Relaxed surfaces of Hf5Si3B (P63/mcm)

Miller indices refer to the conventional cell with roughly a = 7.9 Å, c = 5.5 Å. A slab's termination, or an adsorbate's site, needn't be the most stable one. Unless it was free, the lattice is the bulk crystal's, which may come from another functional.

A (10-10) slab (4 B, 20 Hf and 12 Si atoms), relaxed in PBEsol:
36
Lattice="5.4797 0 0 0 7.8818 0 0 0 27.2551" pbc="T T F"
Si 4.11 1.633 7.55
Si 1.37 6.248 7.55
Hf 0 3.941 7.987
Hf 2.74 3.941 7.987
Hf 1.37 0.96 8.521
Hf 4.11 6.922 8.521
B 0 0 10.191
B 2.74 0 10.191
Si 1.37 3.107 10.222
Si 4.11 4.774 10.222
Hf 4.11 1.935 10.255
Hf 1.37 5.947 10.255
Hf 1.37 0.954 11.879
Hf 4.11 6.928 11.879
Hf 0 3.941 12.482
Hf 2.74 3.941 12.482
Si 4.11 1.572 12.943
Si 1.37 6.31 12.943
Si 1.37 2.369 14.312
Si 4.11 5.513 14.312
Hf 0 0 14.773
Hf 2.74 0 14.773
Hf 4.11 2.987 15.376
Hf 1.37 4.894 15.376
Si 4.11 0.833 17.033
Hf 1.37 2.006 17
Hf 4.11 5.876 17
Si 1.37 7.048 17.033
B 0 3.941 17.064
B 2.74 3.941 17.064
Hf 4.11 2.981 18.734
Hf 1.37 4.901 18.734
Hf 0 0 19.268
Hf 2.74 0 19.268
Si 1.37 2.307 19.705
Si 4.11 5.574 19.705

A (0001) slab (8 B, 40 Hf and 24 Si atoms), relaxed in PBEsol:
72
Lattice="7.8818 0 0 0 13.6516 0 0 0 25.9593" pbc="T T F"
Hf 0.037 4.434 7.543
Hf 3.777 2.305 7.551
B 3.951 6.825 8.183
Si 6.276 2.67 8.68
Si 3.123 0.054 8.819
Si 7.049 6.731 8.791
Si 2.331 4.083 8.881
Si 6.371 11.039 8.88
Hf 1.931 6.83 9.036
Hf 4.924 8.599 9.026
Si 2.344 9.579 9.023
Hf 0.957 12.034 9.042
Hf 5.949 0.019 9.085
Hf 0.958 1.717 9.072
Hf 4.914 5.036 9.054
Hf 7.845 9.067 10.009
Hf 3.959 11.422 10.036
Hf 7.859 4.508 10.25
B 3.947 6.837 10.159
B 0.007 0.024 10.287
Hf 3.955 2.292 10.256
Si 1.586 10.9 11.517
Si 4.757 -0.001 11.626
Hf 2.964 5.156 11.643
Si 0.788 6.817 11.606
Hf 5.872 6.835 11.612
Hf 2.977 8.495 11.634
Si 5.512 9.561 11.577
Hf 6.897 1.69 11.692
Si 1.569 2.697 11.653
Si 5.5 4.117 11.681
Hf 6.928 11.958 11.657
Hf 1.966 13.631 11.66
Hf 0.001 9.103 12.922
Hf 3.93 11.372 12.944
B 0.003 0 12.975
Hf 3.94 2.277 13.037
Hf 0.011 4.546 13.015
B 3.938 6.825 12.985
Hf 5.95 0.009 14.347
Hf 0.964 1.669 14.326
Hf 4.895 5.133 14.303
Hf 1.975 6.806 14.299
Si 7.066 6.825 14.333
Hf 4.926 8.516 14.268
Si 2.372 9.523 14.307
Si 6.323 10.943 14.278
Hf 0.977 11.981 14.316
Si 6.31 2.735 14.382
Si 2.355 4.075 14.443
Si 3.153 13.643 14.353
B 3.934 6.85 15.673
Hf 7.868 9.117 15.704
Hf 3.964 11.334 15.71
B 7.876 0.012 15.8
Hf 7.864 4.596 15.924
Hf 3.978 2.242 15.95
Hf 2.01 0.004 16.923
Hf 6.898 1.773 16.933
Si 1.597 2.753 16.936
Hf 2.983 5.208 16.917
Hf 5.874 6.845 16.874
Hf 2.983 8.543 16.887
Hf 6.908 11.862 16.905
Si 5.452 4.214 17.08
Si 0.817 6.88 17.141
Si 1.61 10.909 17.078
Si 4.774 13.556 17.168
Si 5.546 9.496 17.279
B 7.872 -0.001 17.776
Hf 0.164 9.131 18.408
Hf 3.904 11.26 18.416

A (11-20) slab (6 B, 30 Hf and 18 Si atoms), relaxed in PBEsol:
54
Lattice="5.4797 0 0 0 13.6516 0 0 0 26.749" pbc="T T F"
Hf 4.11 0 7.682
Si 4.11 2.675 7.891
Si 4.11 10.977 7.891
Hf 1.37 1.75 8.49
Hf 1.37 11.902 8.49
Si 4.11 6.826 8.764
B 0.095 0 9.408
B 2.644 0 9.408
Hf 2.78 4.517 9.412
Hf 5.439 4.517 9.412
Hf 2.78 9.135 9.412
Hf 5.439 9.135 9.412
Si 1.37 6.826 10.139
Hf 4.11 1.627 10.449
Hf 4.11 12.024 10.449
Si 1.37 2.714 10.99
Si 1.37 10.938 10.99
Hf 1.37 0 11.391
Hf 4.11 6.826 11.478
Si 4.11 4.122 11.804
Si 4.11 9.53 11.804
Hf 1.37 5.158 12.375
Hf 1.37 8.494 12.375
Si 4.11 0 12.579
Hf 0 2.296 13.375
Hf 2.74 2.296 13.375
B 0 6.826 13.375
B 2.74 6.826 13.375
Hf 0 11.356 13.375
Hf 2.74 11.356 13.375
Si 1.37 0 14.17
Hf 4.11 5.158 14.374
Hf 4.11 8.494 14.374
Si 1.37 4.122 14.945
Si 1.37 9.53 14.945
Hf 1.37 6.826 15.271
Hf 4.11 0 15.358
Si 4.11 2.714 15.759
Si 4.11 10.938 15.759
Hf 1.37 1.627 16.3
Hf 1.37 12.024 16.3
Si 4.11 6.826 16.61
B 2.835 0 17.341
B 5.384 0 17.341
Hf 0.04 4.517 17.337
Hf 2.699 4.517 17.337
Hf 0.04 9.135 17.337
Hf 2.699 9.135 17.337
Si 1.37 6.826 17.985
Hf 4.11 1.75 18.259
Hf 4.11 11.902 18.259
Si 1.37 2.675 18.858
Si 1.37 10.977 18.858
Hf 1.37 0 19.067

A (11-22) slab (10 B, 50 Hf and 30 Si atoms), relaxed in PBEsol:
90
Lattice="9.5994 0 0 0 13.6516 0 0 0 25.3274" pbc="T T F"
Si 0.379 0 7.732
Hf 5.012 1.618 7.824
Hf 5.012 12.033 7.824
Si 9.147 4.137 7.991
Hf 6.477 4.561 8.042
Hf 6.477 9.09 8.042
Si 9.147 9.515 7.991
B 6.572 0 8.103
Hf 1.554 2.348 8.051
Hf 1.554 11.304 8.051
Hf 4.141 6.826 8.266
Hf 9.109 6.826 8.342
Si 3.849 4.043 8.397
Si 3.849 9.609 8.397
B 1.887 6.826 8.642
Si 2.985 0 8.662
Hf 8.099 1.677 8.836
Hf 8.099 11.974 8.836
Si 6.587 6.826 9.592
Hf 1.68 4.996 9.873
Hf 1.68 8.656 9.873
Si 5.949 2.733 10.157
B 3.106 6.826 10.24
Si 5.949 10.919 10.157
Hf 5.726 0 10.441
Hf 3.214 2.23 10.369
Hf 7.988 4.588 10.435
Hf 7.988 9.063 10.435
Hf 3.214 11.421 10.369
Hf 0.868 0 10.484
B 8.098 0 10.496
Si 0.47 2.685 10.631
Si 0.47 10.966 10.631
Hf 4.805 5.186 10.965
Hf 4.805 8.465 10.965
Si 9.496 6.826 11.107
Si 3.368 0 12.001
Hf 8.013 1.693 12.124
Hf 8.013 11.958 12.124
Si 2.749 4.114 12.422
Si 2.749 9.538 12.422
Hf 2.442 6.826 12.588
B 0 0 12.664
Hf 4.8 2.281 12.664
Hf 0 4.549 12.664
B 4.8 6.826 12.664
Hf 7.158 6.826 12.739
Hf 0 9.103 12.664
Hf 4.8 11.37 12.664
Si 6.85 4.114 12.906
Si 6.85 9.538 12.906
Hf 1.586 1.693 13.203
Hf 1.586 11.958 13.203
Si 6.231 0 13.326
Si 0.104 6.826 14.22
Hf 4.794 5.186 14.362
Hf 4.794 8.465 14.362
Si 9.13 2.685 14.697
Si 9.13 10.966 14.697
B 1.502 0 14.832
Hf 8.731 0 14.843
Hf 3.873 0 14.887
Hf 1.612 4.588 14.892
Hf 1.612 9.063 14.892
Hf 6.386 2.23 14.958
Hf 6.386 11.421 14.958
B 6.493 6.826 15.087
Si 3.65 2.733 15.17
Si 3.65 10.919 15.17
Hf 7.92 4.996 15.455
Hf 7.92 8.656 15.455
Si 3.013 6.826 15.736
Hf 1.5 1.677 16.491
Hf 1.5 11.974 16.491
Si 6.614 0 16.666
B 7.712 6.826 16.686
Si 5.75 4.043 16.931
Si 5.75 9.609 16.931
Hf 0.49 6.826 16.986
Hf 5.459 6.826 17.062
B 3.027 0 17.225
Hf 8.045 2.348 17.276
Si 0.452 4.137 17.337
Hf 3.122 4.561 17.285
Hf 3.122 9.09 17.285
Si 0.452 9.515 17.337
Hf 8.045 11.304 17.276
Hf 4.587 1.618 17.504
Hf 4.587 12.033 17.504
Si 9.221 0 17.596

A (10-12) slab (10 B, 50 Hf and 30 Si atoms), relaxed in PBEsol:
90
Lattice="7.8818 0 0 0 14.7103 0 0 0 27.7132" pbc="T T F"
Si 1.565 3.206 8.033
Si 2.409 10.445 8.037
B 0.035 0.261 8.149
Hf 6.94 2.207 8.308
Hf 7.693 5.162 8.274
Hf 4.098 12.461 8.263
Hf 4.84 9.421 8.405
Si 7.015 7.811 8.72
Si 4.813 0.477 8.75
Hf 2.047 0.608 8.929
Hf 4.018 3.048 9.045
Hf 1.965 7.931 8.999
Hf 7.812 10.363 9.056
Si 2.323 5.233 9.522
Hf 4.861 6.341 9.582
Si 1.635 12.569 9.611
Hf 6.913 13.63 9.58
B 0.012 1.004 9.985
B 3.915 8.366 10.136
Si 6.301 4.069 10.3
Si 5.508 11.359 10.254
Hf 0.953 3.106 10.789
Hf 0.034 6.251 10.848
Hf 2.978 10.462 10.821
Hf 3.92 13.591 10.835
Si 3.169 1.549 11.306
Hf 5.966 1.557 11.341
Si 0.786 8.891 11.309
Hf 5.877 8.904 11.387
Hf 3.908 4.173 11.68
Hf 0.019 11.512 11.678
Hf 0.975 0.019 11.961
Hf 2.951 7.358 12.037
Si 5.496 6.361 12.299
Si 6.325 13.733 12.315
B 7.877 2.066 12.65
B 3.943 9.414 12.669
Si 2.364 12.436 12.84
Si 1.564 5.073 12.868
Hf 6.893 4.133 13.233
Hf 4.922 11.499 13.219
Hf 7.861 7.277 13.441
Hf 3.957 14.633 13.424
Hf 1.967 2.552 13.857
Si 4.751 2.552 13.857
Hf 1.961 9.907 13.857
Si 7.063 9.907 13.857
Hf 3.957 5.18 14.29
Hf 7.861 12.536 14.273
Hf 6.893 0.97 14.48
Hf 4.922 8.315 14.494
Si 1.564 0.03 14.845
Si 2.364 7.377 14.873
B 3.943 10.399 15.044
B 7.877 3.037 15.063
Si 6.325 6.081 15.398
Si 5.496 13.452 15.415
Hf 2.951 12.455 15.676
Hf 0.975 5.084 15.752
Hf 3.908 0.93 16.034
Hf 0.019 8.302 16.035
Hf 5.877 10.91 16.326
Hf 5.966 3.546 16.372
Si 3.169 3.554 16.407
Si 0.786 10.922 16.404
Hf 0.953 1.997 16.925
Hf 3.92 6.223 16.878
Hf 2.978 9.351 16.892
Hf 0.034 13.562 16.865
Si 6.301 1.034 17.413
Si 5.508 8.454 17.46
B 3.915 11.448 17.577
B 0.012 4.099 17.728
Hf 6.913 6.184 18.134
Si 1.635 7.244 18.102
Hf 4.861 13.473 18.132
Si 2.323 14.58 18.191
Hf 4.018 2.055 18.668
Hf 7.812 9.45 18.657
Hf 1.965 11.882 18.714
Hf 2.047 4.495 18.784
Si 4.813 4.626 18.963
Si 7.015 12.002 18.993
Hf 4.84 10.392 19.308
Hf 6.94 2.896 19.405
Hf 7.693 14.651 19.439
Hf 4.098 7.352 19.45
B 0.035 4.842 19.565
Si 1.565 1.897 19.681
Si 2.409 9.369 19.676

A (21-30) slab (10 B, 50 Hf and 30 Si atoms), relaxed in PBEsol:
90
Lattice="5.4797 0 0 0 20.8532 0 0 0 29.4238" pbc="T T F"
Si 4.11 2.369 7.555
Hf 4.11 20.543 7.847
Hf 1.37 1.54 8.335
Si 4.11 17.952 8.558
Hf 2.742 4.417 8.745
Hf 5.477 4.417 8.745
Hf 1.37 18.966 8.981
Si 1.37 6.747 9.063
B 0.088 20.85 9.552
B 2.652 20.85 9.552
Si 4.11 9.815 10.112
Hf 4.11 7.072 10.202
Si 4.11 14.043 10.179
Hf 4.11 1.796 10.264
Hf 2.781 16.427 10.393
Hf 5.438 16.427 10.393
Si 1.37 2.928 10.612
Hf 1.37 8.895 10.806
Hf 4.11 19.447 10.883
Si 4.11 4.49 11.127
Hf 2.779 11.9 11.232
Hf 5.441 11.9 11.232
Hf 1.37 0.36 11.501
Hf 1.37 5.599 11.531
Si 1.37 14.298 11.535
Si 1.37 18.483 11.621
B 0.001 7.451 12.09
B 2.738 7.451 12.09
Si 4.11 0.588 12.678
Si 4.11 17.26 12.677
Hf 4.11 9.256 12.783
Hf 4.11 14.541 12.845
Hf -0.001 2.984 13.01
Hf 2.74 2.984 13.01
Si 1.37 10.407 13.101
Hf 4.11 6 13.379
Hf 1.37 16.347 13.428
Si 4.11 11.953 13.663
Hf 2.741 19.347 13.895
Hf 5.478 19.347 13.895
Hf 1.37 7.818 13.99
Hf 1.37 13.071 14.032
Si 1.37 0.893 14.233
Si 1.37 5.077 14.187
B 0 14.895 14.712
B 2.74 14.895 14.712
Si 4.11 3.86 15.237
Si 4.11 8.044 15.19
Hf 4.11 1.119 15.434
Hf 4.11 16.719 15.391
Hf 0.001 10.443 15.529
Hf 2.739 10.443 15.529
Si 1.37 17.837 15.761
Hf 1.37 2.937 16.044
Hf 4.11 13.444 15.996
Si 4.11 19.384 16.323
Hf 0.001 5.953 16.414
Hf 2.739 5.953 16.414
Hf 1.37 15.249 16.579
Hf 1.37 20.534 16.641
Si 1.37 8.349 16.746
Si 1.37 12.531 16.747
B 2.741 1.486 17.334
B 5.478 1.486 17.334
Si 4.11 11.307 17.803
Hf 4.11 3.338 17.892
Hf 4.11 8.577 17.923
Si 4.11 15.492 17.889
Hf 0.039 17.891 18.192
Hf 2.701 17.891 18.192
Si 1.37 4.447 18.297
Hf 1.37 10.343 18.541
Hf 4.11 0.042 18.617
Si 4.11 6.009 18.812
Hf 0.041 13.364 19.03
Hf 2.698 13.364 19.03
Hf 1.37 1.865 19.222
Hf 1.37 7.141 19.16
Si 1.37 15.747 19.244
Si 1.37 19.976 19.311
B 2.828 8.94 19.872
B 5.392 8.94 19.872
Si 4.11 2.19 20.361
Hf 4.11 10.824 20.443
Hf 0.002 4.52 20.679
Hf 2.737 4.52 20.679
Si 1.37 11.838 20.866
Hf 4.11 7.397 21.089
Hf 1.37 9.247 21.577
Si 1.37 6.568 21.869
